Relaxed structures: Fd-3m NdPt2(111) on P63/mmc BN(0001)

3 cells of NdPt2(111) on 13 of BN(0001), with [11-2] along [7-5-20]; the film is strained by −4.8% and −4.8% in the plane and +4.9% along its normal. The learned potential PET-MAD placed the film on the substrate, for up to three pairs of terminations. DFT then relaxed up to 6 Å on each side of the interface, with the rest of the substrate held and the rest of the film rigid, and the same atoms of each slab alone.

The interface (78 B, 78 N, 18 Nd and 36 Pt atoms), relaxed in r2SCAN+rVV10:
210
Lattice="-2.5023 8.6682 0 -6.2557 -6.5011 0 0 0 46.08" pbc="T T F"
B -6.239 -5.056 6.785
N -6.239 -3.612 6.785
N -3.737 -3.611 6.785
B -4.988 -2.889 6.785
N -7.49 -1.444 6.785
N -4.988 -1.444 6.785
N -2.486 -1.444 6.785
B -6.239 -0.722 6.785
B -3.737 -0.722 6.785
B -1.234 -0.722 6.785
N -6.239 0.723 6.785
N -3.737 0.723 6.785
N -1.235 0.723 6.785
B -7.49 1.445 6.785
B -4.988 1.445 6.785
B -2.486 1.445 6.785
N -7.49 2.89 6.785
N -4.988 2.89 6.785
N -2.486 2.89 6.785
B -6.239 3.612 6.785
B -3.737 3.612 6.785
B -1.235 3.612 6.785
N -3.737 5.057 6.785
B -4.988 5.779 6.785
B -2.486 5.779 6.785
N -2.486 7.224 6.785
N -6.266 -5.066 10.108
B -6.265 -3.621 10.108
B -3.763 -3.621 10.108
N -5.014 -2.898 10.108
B -7.516 -1.454 10.108
B -5.014 -1.454 10.108
B -2.512 -1.454 10.108
N -6.266 -0.732 10.108
N -3.763 -0.732 10.108
N -1.261 -0.732 10.108
B -6.265 0.713 10.108
B -3.763 0.713 10.108
B -1.261 0.713 10.108
N -7.517 1.436 10.108
N -5.014 1.436 10.108
N -2.512 1.436 10.108
B -7.516 2.88 10.108
B -5.014 2.88 10.108
B -2.512 2.88 10.108
N -6.266 3.603 10.108
N -3.763 3.603 10.108
N -1.261 3.603 10.108
B -3.763 5.047 10.108
N -5.014 5.77 10.108
N -2.512 5.77 10.108
B -2.512 7.214 10.108
B -6.256 -5.056 13.477
N -6.256 -3.612 13.477
N -3.753 -3.612 13.477
B -5.005 -2.889 13.477
N -7.507 -1.445 13.477
N -5.005 -1.445 13.477
N -2.502 -1.445 13.477
B -6.256 -0.722 13.477
B -3.753 -0.722 13.477
B -1.251 -0.722 13.477
N -6.256 0.722 13.477
N -3.753 0.722 13.477
N -1.251 0.722 13.477
B -7.507 1.445 13.477
B -5.005 1.445 13.477
B -2.502 1.445 13.477
N -7.507 2.889 13.477
N -5.005 2.889 13.477
N -2.502 2.889 13.477
B -6.256 3.612 13.477
B -3.753 3.612 13.477
B -1.251 3.612 13.477
N -3.753 5.056 13.477
B -5.005 5.779 13.477
B -2.502 5.779 13.477
N -2.502 7.223 13.477
N -6.256 -5.056 16.712
B -6.256 -3.612 16.712
B -3.753 -3.612 16.712
N -5.005 -2.889 16.712
B -7.507 -1.445 16.712
B -5.005 -1.445 16.712
B -2.502 -1.445 16.712
N -6.256 -0.722 16.712
N -3.753 -0.722 16.712
N -1.251 -0.722 16.712
B -6.256 0.722 16.712
B -3.753 0.722 16.712
B -1.251 0.722 16.712
N -7.507 1.445 16.712
N -5.005 1.445 16.712
N -2.502 1.445 16.712
B -7.507 2.889 16.712
B -5.005 2.889 16.712
B -2.502 2.889 16.712
N -6.256 3.612 16.712
N -3.753 3.612 16.712
N -1.251 3.612 16.712
B -3.753 5.056 16.712
N -5.005 5.779 16.712
N -2.502 5.779 16.712
B -2.502 7.223 16.712
B -6.259 -5.053 20.033
N -6.26 -3.608 20.033
N -3.757 -3.607 20.02
B -5.008 -2.885 20.027
N -7.51 -1.441 20.039
N -5.009 -1.441 20.029
N -2.506 -1.441 20.018
B -6.259 -0.718 20.03
B -3.756 -0.718 20.026
B -1.256 -0.719 20.031
N -6.26 0.726 20.033
N -3.757 0.727 20.019
N -1.255 0.726 20.035
B -7.511 1.449 20.032
B -5.008 1.448 20.023
B -2.506 1.449 20.026
N -7.511 2.893 20.03
N -5.008 2.893 20.019
N -2.506 2.894 20.025
B -6.26 3.616 20.023
B -3.757 3.616 20.02
B -1.256 3.615 20.031
N -3.757 5.061 20.021
B -5.008 5.784 20.022
B -2.506 5.783 20.031
N -2.506 7.228 20.034
B -3.757 -3.612 23.2
N -3.775 -0.725 23.245
B -3.762 0.71 23.232
B -1.257 0.716 23.245
N -5.005 1.44 23.194
B -5.014 2.884 23.169
N -3.778 3.611 23.242
B -3.765 5.056 23.2
N -5.007 5.759 23.239
N -5.018 -2.896 23.258
B -5.003 -1.454 23.284
N -2.51 1.421 23.313
N -6.252 3.62 23.251
N -2.514 5.783 23.288
N -6.276 -5.052 23.381
B -6.258 -3.616 23.356
B -7.531 -1.441 23.4
N -6.259 -0.729 23.438
N -1.241 -0.713 23.367
B -6.244 0.728 23.372
N -7.503 1.434 23.417
N -1.258 3.615 23.416
B -2.515 7.22 23.36
B -2.531 2.875 23.536
B -2.521 -1.455 23.599
B -7.502 2.9 23.56
Pt -3.136 -1.504 25.748
Pt -7.128 2.008 25.66
Pt -1.91 3.498 25.662
Nd -1.179 0.634 26.039
Nd -4.909 4.227 25.957
Nd -6.09 -0.84 26.212
Pt -3.099 2.478 27.822
Pt -7.289 3.517 27.841
Pt -5.531 1.57 27.879
Pt -6.796 -3.492 28.045
Pt -4.345 -2.584 27.988
Pt -2.255 4.963 27.95
Pt -4.279 6.619 27.965
Pt -3.534 -0.105 28.078
Pt -8.079 1.037 28.083
Nd -1.141 0.598 29.634
Nd -4.892 4.192 29.554
Nd -6.126 -0.848 29.664
Pt -5.272 -3.817 30.272
Pt -4.053 1.397 30.26
Pt -2.857 6.341 30.28
Nd -3.228 -1.576 30.903
Nd -6.975 2.02 30.895
Nd -1.956 3.492 30.887
Pt -6.349 -4.832 32.589
Pt -5.729 -2.302 32.592
Pt -7.603 -0.496 32.58
Pt -5.098 0.225 32.589
Pt -2.598 0.949 32.58
Pt -4.478 2.754 32.592
Pt -6.352 4.561 32.58
Pt -3.847 5.281 32.589
Pt -3.226 7.811 32.592
Nd -3.232 -1.581 34.315
Nd -6.986 2.031 34.315
Nd -1.981 3.476 34.315
Pt -6.159 -0.856 34.938
Pt -1.154 0.589 34.938
Pt -4.908 4.201 34.938
Nd -5.311 -3.736 35.633
Nd -4.06 1.32 35.633
Nd -2.809 6.377 35.633
Pt -4.741 -1.371 37.373
Pt -6.389 0.683 37.377
Pt -1.384 2.128 37.377
Pt -8.495 2.241 37.373
Pt -3.49 3.685 37.373
Pt -5.137 5.739 37.377
Pt -7.345 -1.765 37.451
Pt -2.34 -0.321 37.451
Pt -6.093 3.291 37.451
Nd -5.354 -3.684 39.022
Nd -4.103 1.373 39.022
Nd -2.852 6.429 39.022

The strained slab of Fd-3m NdPt2(111) alone (18 Nd and 36 Pt atoms), relaxed in r2SCAN+rVV10:
54
Lattice="-2.5023 8.6682 0 -6.2557 -6.5011 0 0 0 26.88" pbc="T T F"
Pt -3.259 -1.575 6.827
Pt -7.013 2.037 6.827
Pt -2.008 3.482 6.827
Nd -6.17 -0.856 7.154
Nd -1.165 0.589 7.154
Nd -4.919 4.201 7.154
Pt -6.728 -3.234 9.089
Pt -4.144 -2.767 9.115
Pt -1.723 -1.789 9.089
Pt -3.78 -0.183 9.118
Pt -7.898 0.844 9.115
Pt -5.476 1.823 9.089
Pt -2.893 2.289 9.115
Pt -7.534 3.429 9.118
Pt -2.529 4.873 9.118
Nd -6.143 -0.867 10.721
Nd -1.138 0.578 10.721
Nd -4.892 4.19 10.721
Pt -5.321 -3.745 11.396
Pt -4.07 1.311 11.396
Pt -2.819 6.368 11.396
Nd -3.226 -1.586 12.028
Nd -6.979 2.026 12.028
Nd -1.975 3.471 12.028
Pt -6.352 -4.841 13.718
Pt -5.731 -2.312 13.721
Pt -7.605 -0.505 13.708
Pt -5.101 0.215 13.718
Pt -2.601 0.94 13.708
Pt -4.48 2.745 13.721
Pt -6.354 4.551 13.708
Pt -3.849 5.271 13.718
Pt -3.229 7.801 13.721
Nd -3.235 -1.59 15.443
Nd -6.988 2.021 15.443
Nd -1.983 3.466 15.443
Pt -6.161 -0.865 16.067
Pt -1.157 0.579 16.067
Pt -4.91 4.191 16.067
Nd -5.314 -3.746 16.762
Nd -4.063 1.311 16.762
Nd -2.812 6.367 16.762
Pt -4.744 -1.381 18.501
Pt -6.391 0.673 18.506
Pt -1.386 2.118 18.506
Pt -8.497 2.231 18.501
Pt -3.493 3.676 18.501
Pt -5.14 5.73 18.506
Pt -7.347 -1.775 18.58
Pt -2.342 -0.33 18.58
Pt -6.096 3.282 18.58
Nd -5.356 -3.693 20.151
Nd -4.105 1.363 20.151
Nd -2.854 6.42 20.151

The interface (78 B, 78 N, 18 Nd and 36 Pt atoms), relaxed in r2SCAN+rVV10:
210
Lattice="-2.5023 8.6682 0 -6.2557 -6.5011 0 0 0 46.08" pbc="T T F"
B -6.239 -5.056 6.672
N -6.239 -3.612 6.671
N -3.737 -3.611 6.671
B -4.988 -2.889 6.672
N -7.49 -1.444 6.671
N -4.988 -1.444 6.671
N -2.486 -1.444 6.671
B -6.239 -0.722 6.672
B -3.737 -0.722 6.672
B -1.234 -0.722 6.672
N -6.239 0.723 6.671
N -3.737 0.723 6.671
N -1.235 0.723 6.671
B -7.49 1.445 6.672
B -4.988 1.445 6.672
B -2.486 1.445 6.672
N -7.49 2.89 6.671
N -4.988 2.89 6.671
N -2.486 2.89 6.671
B -6.239 3.612 6.672
B -3.737 3.612 6.672
B -1.235 3.612 6.672
N -3.737 5.057 6.671
B -4.988 5.779 6.672
B -2.486 5.779 6.672
N -2.486 7.224 6.671
N -6.266 -5.066 9.994
B -6.265 -3.621 9.994
B -3.763 -3.621 9.994
N -5.014 -2.898 9.994
B -7.516 -1.454 9.994
B -5.014 -1.454 9.994
B -2.512 -1.454 9.994
N -6.266 -0.732 9.994
N -3.763 -0.732 9.994
N -1.261 -0.732 9.994
B -6.265 0.713 9.994
B -3.763 0.713 9.994
B -1.261 0.713 9.994
N -7.517 1.436 9.994
N -5.014 1.436 9.994
N -2.512 1.436 9.994
B -7.516 2.88 9.994
B -5.014 2.88 9.994
B -2.512 2.88 9.994
N -6.266 3.603 9.994
N -3.763 3.603 9.994
N -1.261 3.603 9.994
B -3.763 5.047 9.994
N -5.014 5.77 9.994
N -2.512 5.77 9.994
B -2.512 7.214 9.994
B -6.256 -5.056 13.363
N -6.256 -3.612 13.363
N -3.753 -3.612 13.363
B -5.005 -2.889 13.363
N -7.507 -1.445 13.363
N -5.005 -1.445 13.363
N -2.502 -1.445 13.363
B -6.256 -0.722 13.363
B -3.753 -0.722 13.363
B -1.251 -0.722 13.363
N -6.256 0.722 13.363
N -3.753 0.722 13.363
N -1.251 0.722 13.363
B -7.507 1.445 13.363
B -5.005 1.445 13.363
B -2.502 1.445 13.363
N -7.507 2.889 13.363
N -5.005 2.889 13.363
N -2.502 2.889 13.363
B -6.256 3.612 13.363
B -3.753 3.612 13.363
B -1.251 3.612 13.363
N -3.753 5.056 13.363
B -5.005 5.779 13.363
B -2.502 5.779 13.363
N -2.502 7.223 13.363
N -6.256 -5.056 16.599
B -6.256 -3.612 16.599
B -3.753 -3.612 16.599
N -5.005 -2.889 16.599
B -7.507 -1.445 16.599
B -5.005 -1.445 16.599
B -2.502 -1.445 16.599
N -6.256 -0.722 16.599
N -3.753 -0.722 16.599
N -1.251 -0.722 16.599
B -6.256 0.722 16.599
B -3.753 0.722 16.599
B -1.251 0.722 16.599
N -7.507 1.445 16.599
N -5.005 1.445 16.599
N -2.502 1.445 16.599
B -7.507 2.889 16.599
B -5.005 2.889 16.599
B -2.502 2.889 16.599
N -6.256 3.612 16.599
N -3.753 3.612 16.599
N -1.251 3.612 16.599
B -3.753 5.056 16.599
N -5.005 5.779 16.599
N -2.502 5.779 16.599
B -2.502 7.223 16.599
B -6.25 -5.063 19.884
N -6.249 -3.618 19.886
N -3.747 -3.619 19.88
B -4.998 -2.896 19.881
N -7.5 -1.451 19.884
N -4.998 -1.451 19.881
N -2.496 -1.451 19.881
B -6.249 -0.729 19.88
B -3.747 -0.729 19.878
B -1.245 -0.729 19.882
N -6.249 0.716 19.878
N -3.747 0.716 19.884
N -1.245 0.716 19.887
B -7.5 1.438 19.879
B -4.998 1.438 19.879
B -2.495 1.438 19.883
N -7.5 2.883 19.884
N -4.998 2.883 19.879
N -2.496 2.883 19.885
B -6.249 3.605 19.877
B -3.747 3.606 19.88
B -1.245 3.605 19.883
N -3.747 5.05 19.88
B -4.998 5.772 19.879
B -2.496 5.772 19.877
N -2.495 7.217 19.88
N -5.017 1.433 23.142
N -5.015 5.764 23.131
N -6.263 -5.07 23.233
B -6.268 -3.624 23.232
B -3.762 -3.619 23.171
N -5.015 -2.904 23.201
B -7.509 -1.459 23.156
B -5.019 -1.461 23.208
B -2.509 -1.465 23.186
N -6.265 -0.735 23.157
N -3.763 -0.734 23.229
N -1.265 -0.735 23.206
B -6.266 0.71 23.161
B -3.771 0.714 23.17
B -1.26 0.709 23.244
N -7.518 1.427 23.155
N -2.515 1.429 23.244
B -7.521 2.867 23.171
B -5.01 2.874 23.183
B -2.513 2.875 23.227
N -6.268 3.598 23.21
N -3.763 3.598 23.175
N -1.263 3.6 23.22
B -3.771 5.041 23.172
N -2.512 5.763 23.21
B -2.515 7.214 23.198
Nd -3.217 0.101 26.008
Nd -7.007 3.745 26.005
Nd -1.985 5.154 26.024
Pt -6.504 -3.056 27.601
Pt -3.91 -2.615 27.609
Pt -5.578 -0.58 27.578
Pt -0.59 0.862 27.584
Pt -7.664 0.999 27.636
Pt -5.264 2.013 27.564
Pt -2.659 2.451 27.645
Pt -4.328 4.48 27.583
Pt -4.012 7.065 27.584
Nd -3.265 0.096 29.339
Nd -7.019 3.707 29.334
Nd -2.006 5.157 29.348
Pt -5.364 -2.065 29.939
Pt -4.123 2.988 29.937
Pt -2.869 8.048 29.938
Nd -6.186 0.822 30.594
Nd -1.183 2.263 30.595
Nd -4.936 5.871 30.588
Pt -4.932 -3.516 32.26
Pt -6.808 -1.708 32.272
Pt -4.304 -0.99 32.269
Pt -1.803 -0.263 32.272
Pt -3.681 1.541 32.26
Pt -8.057 2.622 32.269
Pt -5.556 3.349 32.272
Pt -3.053 4.066 32.269
Pt -2.429 6.597 32.26
Nd -6.184 0.827 33.995
Nd -1.179 2.272 33.995
Nd -4.933 5.883 33.995
Pt -3.268 0.106 34.611
Pt -7.021 3.718 34.611
Pt -2.017 5.163 34.611
Nd -5.353 -2.062 35.374
Nd -4.102 2.994 35.374
Nd -2.85 8.051 35.374
Pt -5.975 -4.588 36.969
Pt -2.853 -1.342 36.965
Pt -7.225 -0.262 36.962
Pt -4.723 0.469 36.969
Pt -2.221 1.182 36.962
Pt -6.607 2.27 36.965
Pt -1.602 3.715 36.965
Pt -5.974 4.794 36.962
Pt -3.472 5.525 36.969
Nd -5.357 -2.062 39.062
Nd -4.106 2.994 39.062
Nd -2.855 8.051 39.062
Pt -6.196 0.822 39.253
Pt -1.192 2.267 39.253
Pt -4.945 5.879 39.253

The strained slab of Fd-3m NdPt2(111) alone (18 Nd and 36 Pt atoms), relaxed in r2SCAN+rVV10:
54
Lattice="-2.5023 8.6682 0 -6.2557 -6.5011 0 0 0 26.88" pbc="T T F"
Nd -3.218 0.117 7.013
Nd -6.968 3.734 6.996
Nd -1.971 5.174 6.976
Pt -6.51 -3.019 8.575
Pt -3.896 -2.627 8.629
Pt -5.544 -0.561 8.616
Pt -0.536 0.885 8.611
Pt -7.652 0.985 8.593
Pt -5.261 2.035 8.609
Pt -2.644 2.431 8.631
Pt -4.29 4.494 8.584
Pt -4.006 7.089 8.609
Nd -3.238 0.108 10.342
Nd -6.992 3.72 10.339
Nd -1.985 5.165 10.318
Pt -5.344 -2.067 10.957
Pt -4.091 3.006 10.957
Pt -2.827 8.054 10.956
Nd -6.163 0.825 11.603
Nd -1.163 2.274 11.602
Nd -4.909 5.886 11.602
Pt -4.909 -3.508 13.279
Pt -6.785 -1.7 13.292
Pt -4.282 -0.983 13.289
Pt -1.781 -0.255 13.292
Pt -3.658 1.548 13.279
Pt -8.035 2.629 13.289
Pt -5.534 3.356 13.292
Pt -3.03 4.074 13.289
Pt -2.407 6.605 13.279
Nd -6.162 0.834 15.015
Nd -1.157 2.279 15.015
Nd -4.91 5.891 15.015
Pt -3.246 0.114 15.631
Pt -6.999 3.725 15.631
Pt -1.995 5.17 15.631
Nd -5.33 -2.055 16.394
Nd -4.079 3.002 16.394
Nd -2.828 8.058 16.394
Pt -5.952 -4.58 17.988
Pt -2.831 -1.335 17.985
Pt -7.203 -0.255 17.982
Pt -4.701 0.476 17.988
Pt -2.199 1.19 17.982
Pt -6.584 2.277 17.985
Pt -1.58 3.722 17.985
Pt -5.952 4.802 17.982
Pt -3.45 5.532 17.988
Nd -5.335 -2.055 20.082
Nd -4.084 3.002 20.082
Nd -2.833 8.058 20.082
Pt -6.174 0.83 20.273
Pt -1.17 2.274 20.273
Pt -4.923 5.886 20.273

The interface (78 B, 78 N, 18 Nd and 36 Pt atoms), relaxed in r2SCAN+rVV10:
210
Lattice="-2.5023 8.6682 0 -6.2557 -6.5011 0 0 0 46.08" pbc="T T F"
B -6.239 -5.056 6.994
N -6.239 -3.612 6.993
N -3.737 -3.611 6.993
B -4.988 -2.889 6.994
N -7.49 -1.444 6.993
N -4.988 -1.444 6.993
N -2.486 -1.444 6.993
B -6.239 -0.722 6.994
B -3.737 -0.722 6.994
B -1.234 -0.722 6.994
N -6.239 0.723 6.993
N -3.737 0.723 6.993
N -1.235 0.723 6.993
B -7.49 1.445 6.994
B -4.988 1.445 6.994
B -2.486 1.445 6.994
N -7.49 2.89 6.993
N -4.988 2.89 6.993
N -2.486 2.89 6.993
B -6.239 3.612 6.994
B -3.737 3.612 6.994
B -1.235 3.612 6.994
N -3.737 5.057 6.993
B -4.988 5.779 6.994
B -2.486 5.779 6.994
N -2.486 7.224 6.993
N -6.266 -5.066 10.316
B -6.265 -3.621 10.317
B -3.763 -3.621 10.317
N -5.014 -2.898 10.316
B -7.516 -1.454 10.317
B -5.014 -1.454 10.317
B -2.512 -1.454 10.317
N -6.266 -0.732 10.316
N -3.763 -0.732 10.316
N -1.261 -0.732 10.316
B -6.265 0.713 10.317
B -3.763 0.713 10.317
B -1.261 0.713 10.317
N -7.517 1.436 10.316
N -5.014 1.436 10.316
N -2.512 1.436 10.316
B -7.516 2.88 10.317
B -5.014 2.88 10.317
B -2.512 2.88 10.317
N -6.266 3.603 10.316
N -3.763 3.603 10.316
N -1.261 3.603 10.316
B -3.763 5.047 10.317
N -5.014 5.77 10.316
N -2.512 5.77 10.316
B -2.512 7.214 10.317
B -6.256 -5.056 13.685
N -6.256 -3.612 13.685
N -3.753 -3.612 13.685
B -5.005 -2.889 13.685
N -7.507 -1.445 13.685
N -5.005 -1.445 13.685
N -2.502 -1.445 13.685
B -6.256 -0.722 13.685
B -3.753 -0.722 13.685
B -1.251 -0.722 13.685
N -6.256 0.722 13.685
N -3.753 0.722 13.685
N -1.251 0.722 13.685
B -7.507 1.445 13.685
B -5.005 1.445 13.685
B -2.502 1.445 13.685
N -7.507 2.889 13.685
N -5.005 2.889 13.685
N -2.502 2.889 13.685
B -6.256 3.612 13.685
B -3.753 3.612 13.685
B -1.251 3.612 13.685
N -3.753 5.056 13.685
B -5.005 5.779 13.685
B -2.502 5.779 13.685
N -2.502 7.223 13.685
N -6.256 -5.056 16.921
B -6.256 -3.612 16.921
B -3.753 -3.612 16.921
N -5.005 -2.889 16.921
B -7.507 -1.445 16.921
B -5.005 -1.445 16.921
B -2.502 -1.445 16.921
N -6.256 -0.722 16.921
N -3.753 -0.722 16.921
N -1.251 -0.722 16.921
B -6.256 0.722 16.921
B -3.753 0.722 16.921
B -1.251 0.722 16.921
N -7.507 1.445 16.921
N -5.005 1.445 16.921
N -2.502 1.445 16.921
B -7.507 2.889 16.921
B -5.005 2.889 16.921
B -2.502 2.889 16.921
N -6.256 3.612 16.921
N -3.753 3.612 16.921
N -1.251 3.612 16.921
B -3.753 5.056 16.921
N -5.005 5.779 16.921
N -2.502 5.779 16.921
B -2.502 7.223 16.921
B -6.249 -5.052 20.216
N -6.249 -3.608 20.218
N -3.747 -3.608 20.215
B -4.997 -2.885 20.218
N -7.5 -1.441 20.217
N -4.997 -1.44 20.213
N -2.496 -1.441 20.215
B -6.249 -0.719 20.217
B -3.747 -0.718 20.216
B -1.244 -0.719 20.218
N -6.249 0.726 20.22
N -3.747 0.727 20.218
N -1.244 0.727 20.218
B -7.5 1.449 20.217
B -4.998 1.45 20.217
B -2.496 1.449 20.217
N -7.5 2.893 20.218
N -4.998 2.894 20.213
N -2.495 2.893 20.218
B -6.249 3.616 20.217
B -3.747 3.616 20.218
B -1.244 3.616 20.216
N -3.747 5.061 20.215
B -4.998 5.783 20.212
B -2.495 5.783 20.216
N -2.495 7.228 20.213
N -5 -2.887 23.432
N -1.249 -0.725 23.434
N -3.754 3.614 23.433
B -6.243 -3.603 23.518
B -3.759 -3.613 23.514
B -4.999 -1.448 23.522
B -2.498 -1.436 23.512
N -6.255 -0.72 23.522
N -3.75 -0.721 23.506
B -6.254 0.723 23.467
B -1.248 0.71 23.517
N -7.502 1.445 23.521
N -5.004 1.443 23.524
B -5.001 2.895 23.524
B -2.512 2.895 23.517
N -6.255 3.613 23.511
B -3.746 5.051 23.512
N -2.5 5.778 23.506
B -2.505 7.223 23.523
N -6.257 -5.052 23.579
B -7.508 -1.442 23.552
B -3.752 0.719 23.554
N -2.495 1.446 23.573
B -7.501 2.89 23.557
N -1.251 3.608 23.574
N -5.002 5.78 23.605
Nd -1.224 2.154 26.366
Nd -6.228 0.715 26.577
Nd -4.967 5.765 26.756
Pt -5.423 -2.202 27.286
Pt -4.095 2.862 27.289
Pt -2.871 7.965 27.29
Nd -3.293 0.039 28.028
Nd -7.116 3.594 28.034
Nd -2.019 5.005 28.038
Pt -3.947 -2.532 29.644
Pt -5.814 -0.719 29.639
Pt -5.215 1.804 29.629
Pt -4.579 4.33 29.623
Pt -3.95 6.851 29.616
Pt -6.451 -3.261 29.693
Pt -0.826 0.721 29.673
Pt -7.706 1.066 29.686
Pt -2.7 2.523 29.718
Nd -3.326 -0.018 31.377
Nd -7.068 3.608 31.38
Nd -2.075 5.057 31.384
Pt -6.227 0.716 31.998
Pt -1.229 2.153 32.017
Pt -4.982 5.771 31.985
Nd -5.397 -2.177 32.605
Nd -4.146 2.879 32.605
Nd -2.894 7.936 32.605
Pt -6.019 -4.707 34.3
Pt -2.894 -1.457 34.313
Pt -7.268 -0.375 34.31
Pt -4.768 0.35 34.3
Pt -2.263 1.07 34.31
Pt -6.647 2.155 34.313
Pt -1.643 3.599 34.313
Pt -6.017 4.682 34.31
Pt -3.517 5.406 34.3
Nd -5.403 -2.178 36.08
Nd -4.152 2.878 36.08
Nd -2.901 7.935 36.08
Pt -3.32 -0.009 36.615
Pt -7.073 3.603 36.615
Pt -2.069 5.047 36.615
Nd -6.236 0.715 37.64
Nd -1.232 2.159 37.64
Nd -4.985 5.771 37.64
Pt -4.984 -3.607 38.963
Pt -6.846 -1.817 38.962
Pt -4.363 -1.098 38.967
Pt -1.842 -0.372 38.962
Pt -3.733 1.449 38.963
Pt -8.117 2.514 38.967
Pt -5.595 3.239 38.962
Pt -3.112 3.959 38.967
Pt -2.482 6.506 38.963

The strained slab of Fd-3m NdPt2(111) alone (18 Nd and 36 Pt atoms), relaxed in r2SCAN+rVV10:
54
Lattice="-2.5023 8.6682 0 -6.2557 -6.5011 0 0 0 25.92" pbc="T T F"
Nd -6.245 0.736 7.001
Nd -1.216 2.153 7.062
Nd -4.988 5.767 7.051
Pt -5.373 -2.228 7.717
Pt -4.213 2.891 7.725
Pt -2.833 7.981 7.715
Nd -3.323 -0.005 8.425
Nd -2.053 5.053 8.425
Nd -7.067 3.607 8.484
Pt -5.831 -0.707 9.983
Pt -2.69 2.521 10.009
Pt -3.965 6.85 9.967
Pt -6.456 -3.248 10.101
Pt -3.956 -2.525 10.126
Pt -0.825 0.718 10.098
Pt -7.713 1.076 10.135
Pt -5.202 1.803 10.115
Pt -4.572 4.334 10.103
Nd -3.324 0.001 11.787
Nd -7.076 3.609 11.825
Nd -2.077 5.05 11.788
Pt -6.232 0.69 12.424
Pt -1.257 2.168 12.418
Pt -4.967 5.799 12.419
Nd -5.4 -2.172 13.031
Nd -4.149 2.884 13.031
Nd -2.898 7.94 13.031
Pt -6.023 -4.702 14.727
Pt -2.898 -1.452 14.74
Pt -7.272 -0.37 14.737
Pt -4.772 0.354 14.727
Pt -2.267 1.075 14.737
Pt -6.651 2.159 14.74
Pt -1.647 3.604 14.74
Pt -6.021 4.686 14.737
Pt -3.521 5.411 14.727
Nd -5.407 -2.174 16.507
Nd -4.156 2.883 16.507
Nd -2.904 7.939 16.507
Pt -3.324 -0.005 17.042
Pt -7.077 3.607 17.042
Pt -2.073 5.052 17.042
Nd -6.24 0.719 18.067
Nd -1.236 2.164 18.067
Nd -4.989 5.776 18.067
Pt -4.988 -3.602 19.389
Pt -6.85 -1.812 19.389
Pt -4.367 -1.093 19.394
Pt -1.845 -0.368 19.389
Pt -3.737 1.454 19.389
Pt -8.121 2.519 19.394
Pt -5.599 3.244 19.389
Pt -3.116 3.963 19.394
Pt -2.485 6.511 19.389
